Relaxed surfaces of RhCaF6 (R-3)

Miller indices refer to the conventional cell with roughly a = 5.3 Å, c = 14.6 Å. A slab's termination, or an adsorbate's site, needn't be the most stable one. Unless it was free, the lattice is the bulk crystal's, which may come from another functional.

A (01-12) slab (3 Ca, 18 F and 3 Rh atoms, net moment 3 μB), relaxed in r2SCAN:
24
Lattice="5.2427 0 0 0 5.7441 0 0 0 26.2157" pbc="T T F"
F 0.701 0.676 7.479
F 4.39 2.571 8.628
F 3.675 5.684 8.709
Rh 0.007 0.906 9.165
Ca 2.719 3.789 9.452
F 1.559 1.887 9.689
F 0.851 4.973 9.692
F 4.56 1.182 10.949
F 3.591 4.074 11.436
F 1.199 3.247 12.402
F 1.784 0.164 12.482
Ca 0 1.439 13.108
Rh 2.621 4.311 13.108
F 3.459 2.713 13.734
F 4.044 5.374 13.813
F 1.652 4.548 14.78
F 0.683 1.695 15.266
F 3.683 0.99 16.526
F 4.391 3.649 16.524
Ca 2.523 4.832 16.764
Rh 5.235 1.971 17.05
F 1.567 2.938 17.507
F 0.853 0.306 17.588
F 4.542 2.201 18.737

A (0001) slab (6 Ca, 36 F and 6 Rh atoms, net moment 6 μB), relaxed in r2SCAN:
48
Lattice="5.2427 0 0 0 9.0807 0 0 0 29.6657" pbc="T T F"
F 3.279 0.401 8.627
F 0.788 7.05 8.644
F 1.07 1.823 8.882
F 3.697 5.791 8.891
F 3.45 3.059 9.034
F 0.793 4.408 9.225
Ca 0.092 9 9.332
Rh 2.679 1.674 9.939
Rh 5.196 5.858 9.943
F 4.388 7.495 10.798
F 1.851 0.097 10.856
F 4.378 1.393 10.951
F 1.423 6.161 11.154
F 4.35 4.725 11.27
F 2.007 2.757 11.353
Ca 5.213 3.016 12.381
Ca 2.702 7.521 12.405
F 3.699 0.014 13.633
F 1.143 4.481 13.641
F 0.809 7.839 13.63
F 3.443 5.91 13.719
F 0.74 1.409 13.79
F 3.497 3.18 13.837
Rh 0 0 14.833
Rh 2.621 4.54 14.833
F 1.746 5.9 15.828
F 1.8 3.17 15.947
F 4.503 7.672 15.876
F 4.434 1.242 16.035
F 4.099 4.6 16.025
F 1.544 9.066 16.033
Ca 2.541 1.56 17.26
Ca 0.03 6.064 17.284
F 3.236 6.324 18.313
F 0.893 4.355 18.395
F 3.82 2.919 18.511
F 0.865 7.687 18.715
F 3.392 8.984 18.81
F 0.855 1.586 18.868
Rh 0.047 3.223 19.723
Rh 2.564 7.407 19.727
Ca 5.151 0.081 20.334
F 4.449 4.673 20.44
F 1.793 6.022 20.632
F 1.546 3.29 20.774
F 4.173 7.257 20.784
F 4.455 2.03 21.022
F 1.964 8.68 21.039

A (2-1-16) slab (6 Ca, 36 F and 6 Rh atoms, net moment 6 μB), relaxed in r2SCAN:
48
Lattice="7.777 0 0 -3.5343 8.3647 0 0 0 26.6716" pbc="T T F"
F 0.721 3.71 7.433
F 0.14 6.307 7.687
F -1.672 4.485 8.459
Rh 0.225 4.851 8.791
F 2.121 5.201 9.115
F 2.924 2.42 9.18
F 4.107 0.038 9.41
Ca 4.129 4.272 9.385
F 0.275 3.331 10.003
F -0.343 5.901 10.314
F 5.229 2.215 10.473
F 1.697 0.479 10.644
Rh 3.468 1.279 10.605
Ca -0.372 1.424 10.851
F 3.38 7.612 11.044
F 4.458 5.118 11.33
F 2.862 2.606 11.89
F 3.991 0.167 12.068
F 1.847 5.668 12.187
Ca -0.294 6.42 12.505
Rh 3.583 6.394 12.517
F -0.92 4.235 12.695
F -2.451 7.082 12.911
F 0.078 1.728 12.956
F 2.748 7.681 13.716
F 5.277 2.327 13.76
F 3.746 5.175 13.976
Rh -0.757 3.015 14.155
Ca 3.12 2.989 14.167
F 0.979 3.741 14.485
F 2.369 0.877 14.604
F -0.036 6.803 14.782
F -1.632 4.292 15.341
F -0.554 1.797 15.628
Ca 3.198 7.986 15.82
F 4.663 0.565 16.027
Rh -0.642 8.13 16.067
F -2.403 7.194 16.199
F 3.169 3.508 16.357
F 2.551 6.078 16.668
F 2.253 1.007 17.262
Ca -1.303 5.138 17.287
F -0.098 6.989 17.492
F 0.705 4.208 17.556
Rh 2.601 4.558 17.881
F 4.498 4.924 18.213
F 2.686 3.102 18.984
F 2.105 5.7 19.239
